Relaxed structures from a DFT study of these cases:
- atomic O on the Nb(110) surface; 1.6 O atoms/nm²
- subsurface interstitial O under the Nb(110) surface; 1.6 O atoms/nm²
- inward diffusion of O at the Nb(110) surface; 1.6 O atoms/nm²
- outward diffusion of O at the Nb(110) surface; 1.6 O atoms/nm²
- the transition state for diffusion of O into the Nb(110) surface; 1.6 O atoms/nm²

They can include metastable forms, forms that only their symmetry keeps from distorting, and reference structures, such as a clean host or a free molecule. Many lattices were held, and may come from another functional. Learned potentials proposed many of the starting structures, and made any amorphous part.

A slab (48 Nb and 1 O atoms), relaxed in rev-vdW-DF2 with the first 16 atoms held:
49
Lattice="8.0564 0 0 -2.6855 7.5957 0 0 0 25.1" pbc="T T F"
Nb 4.028 0 5.5
Nb 6.714 0.949 5.5
Nb 1.343 1.899 5.5
Nb 4.028 2.848 5.5
Nb -1.343 3.798 5.5
Nb 1.343 4.747 5.5
Nb 4.028 5.697 5.5
Nb -1.343 6.646 5.5
Nb 0 0 7.826
Nb 2.686 0.949 7.826
Nb 5.371 1.899 7.826
Nb 0 2.848 7.826
Nb 2.686 3.798 7.826
Nb 5.371 4.747 7.826
Nb 0 5.697 7.826
Nb 2.686 6.646 7.826
Nb 6.716 0.952 10.149
Nb -1.34 6.648 10.149
Nb 4.026 0.003 10.151
Nb 1.344 1.899 10.159
Nb 4.027 2.846 10.152
Nb -1.338 3.795 10.151
Nb 1.343 4.744 10.152
Nb 4.028 5.695 10.153
Nb 0.007 0.003 12.472
Nb 2.691 0.946 12.482
Nb 5.374 1.897 12.478
Nb 0.001 2.848 12.482
Nb 2.69 3.798 12.496
Nb 5.371 4.742 12.461
Nb 0.003 5.695 12.478
Nb 2.687 6.641 12.461
Nb 6.718 0.948 14.811
Nb 1.357 1.908 14.826
Nb 4.037 2.857 14.822
Nb 6.713 3.797 14.801
Nb 1.357 4.751 14.822
Nb 4.041 5.704 14.805
Nb -1.336 6.643 14.811
Nb 1.353 7.588 14.801
Nb 5.338 1.885 17.028
Nb 0.009 5.653 17.028
Nb 5.337 7.536 17.018
Nb 2.664 1.007 17.124
Nb 0.072 2.839 17.123
Nb 2.797 3.943 17.118
Nb 5.45 4.768 17.072
Nb 2.69 6.719 17.072
O 1.749 2.463 18.213

A slab (48 Nb and 1 O atoms), relaxed in rev-vdW-DF2 with the first 16 atoms held:
49
Lattice="8.0564 0 0 -2.6855 7.5957 0 0 0 25.1" pbc="T T F"
Nb 4.028 0 5.5
Nb 6.714 0.949 5.5
Nb 1.343 1.899 5.5
Nb 4.028 2.848 5.5
Nb -1.343 3.798 5.5
Nb 1.343 4.747 5.5
Nb 4.028 5.697 5.5
Nb -1.343 6.646 5.5
Nb 0 0 7.826
Nb 2.686 0.949 7.826
Nb 5.371 1.899 7.826
Nb 0 2.848 7.826
Nb 2.686 3.798 7.826
Nb 5.371 4.747 7.826
Nb 0 5.697 7.826
Nb 2.686 6.646 7.826
Nb 6.683 3.754 10.124
Nb 1.369 4.736 10.107
Nb -1.361 6.667 10.108
Nb 4.035 0.009 10.16
Nb 6.708 0.937 10.189
Nb 1.351 1.91 10.162
Nb 4.019 2.838 10.189
Nb 4.037 5.708 10.162
Nb -0.124 5.52 12.251
Nb 0.022 0.036 12.503
Nb 2.738 0.937 12.549
Nb 0.042 2.818 12.499
Nb 2.713 3.83 12.502
Nb 5.33 4.775 12.499
Nb 2.658 6.69 12.549
Nb 5.407 1.949 12.556
O 0.72 6.713 13.682
Nb 1.38 4.88 14.848
Nb -1.229 6.725 14.848
Nb 6.837 1.045 14.912
Nb 1.414 1.983 14.895
Nb 4.079 2.995 14.912
Nb -1.279 3.886 14.864
Nb 4.086 5.791 14.895
Nb 4.223 0.274 15.151
Nb 0.113 3.002 17.128
Nb 5.48 4.905 17.128
Nb 0.072 0.09 17.152
Nb 2.717 1.09 17.219
Nb 5.497 2.075 17.185
Nb 2.748 3.895 17.152
Nb 0.081 5.81 17.153
Nb 2.81 6.721 17.219

A slab (48 Nb and 1 O atoms), relaxed in rev-vdW-DF2 with the first 16 atoms held:
49
Lattice="8.0564 0 0 -2.6855 7.5957 0 0 0 25.1" pbc="T T F"
Nb 4.028 0 5.5
Nb 6.714 0.949 5.5
Nb 1.343 1.899 5.5
Nb 4.028 2.848 5.5
Nb -1.343 3.798 5.5
Nb 1.343 4.747 5.5
Nb 4.028 5.697 5.5
Nb -1.343 6.646 5.5
Nb 0 0 7.826
Nb 2.686 0.949 7.826
Nb 5.371 1.899 7.826
Nb 0 2.848 7.826
Nb 2.686 3.798 7.826
Nb 5.371 4.747 7.826
Nb 0 5.697 7.826
Nb 2.686 6.646 7.826
Nb 4.029 2.848 10.141
Nb -1.342 6.646 10.147
Nb 6.713 0.95 10.154
Nb 1.344 1.895 10.153
Nb -1.343 3.8 10.153
Nb 1.345 4.746 10.154
Nb 4.031 5.696 10.153
Nb 1.34 7.594 10.153
Nb 2.702 0.968 12.484
Nb 5.369 1.897 12.455
Nb 0.001 2.845 12.478
Nb 2.689 3.793 12.455
Nb 5.356 4.722 12.484
Nb -0.012 5.703 12.495
Nb 2.687 6.643 12.478
Nb -2.671 7.583 12.495
Nb 4.041 0.007 14.811
Nb 6.788 0.893 14.761
Nb 1.355 1.907 14.811
Nb 4.031 2.842 14.818
Nb 6.707 3.778 14.811
Nb 1.274 4.792 14.761
Nb 4.021 5.678 14.811
Nb -1.34 6.64 14.845
Nb 2.725 0.992 17.026
Nb 5.34 4.691 17.026
Nb 5.662 1.689 17.064
Nb 0.004 2.841 17.08
Nb 2.402 3.994 17.064
Nb -0.081 5.749 17.144
Nb 2.69 6.639 17.08
Nb -2.596 7.528 17.145
O 4.032 2.841 17.426

A slab (48 Nb and 1 O atoms), relaxed in rev-vdW-DF2 with the first 16 atoms held:
49
Lattice="8.0564 0 0 -2.6855 7.5957 0 0 0 25.1" pbc="T T F"
Nb 4.028 0 5.5
Nb 6.714 0.949 5.5
Nb 1.343 1.899 5.5
Nb 4.028 2.848 5.5
Nb -1.343 3.798 5.5
Nb 1.343 4.747 5.5
Nb 4.028 5.697 5.5
Nb -1.343 6.646 5.5
Nb 0 0 7.826
Nb 2.686 0.949 7.826
Nb 5.371 1.899 7.826
Nb 0 2.848 7.826
Nb 2.686 3.798 7.826
Nb 5.371 4.747 7.826
Nb 0 5.697 7.826
Nb 2.686 6.646 7.826
Nb 6.71 0.933 10.139
Nb 4.015 2.839 10.139
Nb 6.712 3.794 10.14
Nb 1.333 1.898 10.157
Nb 1.343 4.755 10.166
Nb 4.032 5.687 10.156
Nb -1.335 6.648 10.167
Nb 1.34 7.591 10.178
Nb 5.35 1.867 12.442
Nb 0.015 2.836 12.435
Nb 5.356 4.755 12.435
Nb 2.669 0.931 12.518
Nb 2.682 3.798 12.482
Nb -0.001 5.694 12.517
Nb 2.676 6.622 12.518
Nb -2.682 7.59 12.483
Nb 6.612 3.65 14.605
Nb 6.745 0.903 14.811
Nb 1.34 1.914 14.815
Nb 3.978 2.861 14.811
Nb 4.048 5.697 14.816
Nb 4.056 0.035 14.856
Nb 1.313 4.794 14.913
Nb -1.284 6.631 14.914
O -0.617 4.823 16.122
Nb -0.013 2.873 17.02
Nb 5.402 4.741 17.022
Nb 0.071 0.023 17.125
Nb 2.712 1.093 17.128
Nb 5.402 1.936 17.109
Nb 2.687 3.868 17.123
Nb 2.819 6.716 17.13
Nb 0.265 6.064 17.484

A slab (48 Nb and 1 O atoms), relaxed in rev-vdW-DF2 with the first 16 atoms held:
49
Lattice="8.0564 0 0 -2.6855 7.5957 0 0 0 25.1" pbc="T T F"
Nb 4.028 0 5.5
Nb 6.714 0.949 5.5
Nb 1.343 1.899 5.5
Nb 4.028 2.848 5.5
Nb -1.343 3.798 5.5
Nb 1.343 4.747 5.5
Nb 4.028 5.697 5.5
Nb -1.343 6.646 5.5
Nb 0 0 7.826
Nb 2.686 0.949 7.826
Nb 5.371 1.899 7.826
Nb 0 2.848 7.826
Nb 2.686 3.798 7.826
Nb 5.371 4.747 7.826
Nb 0 5.697 7.826
Nb 2.686 6.646 7.826
Nb 6.714 0.95 10.146
Nb 1.339 1.902 10.14
Nb 1.343 4.748 10.146
Nb 1.347 7.593 10.14
Nb 4.01 2.822 10.162
Nb 6.696 3.81 10.159
Nb 4.046 5.684 10.159
Nb -1.324 6.672 10.163
Nb -0.047 2.881 12.44
Nb 2.734 6.612 12.44
Nb 0.003 0.01 12.473
Nb 2.687 0.949 12.526
Nb 5.37 1.887 12.473
Nb 2.676 3.792 12.473
Nb 5.371 4.746 12.506
Nb 0.009 5.702 12.474
O 2.686 0.948 14.81
Nb 6.716 0.947 14.848
Nb 1.033 2.12 14.844
Nb 3.991 2.793 14.841
Nb 6.654 3.841 14.829
Nb 1.342 4.747 14.848
Nb 4.091 5.654 14.828
Nb -1.302 6.702 14.845
Nb 1.657 7.376 14.845
Nb 2.691 0.955 17.006
Nb 0.006 0.007 17.113
Nb 5.355 1.878 17.114
Nb 2.673 3.774 17.113
Nb 5.376 4.753 17.077
Nb 0.007 5.703 17.113
Nb -0.074 2.912 17.197
Nb 2.772 6.597 17.198
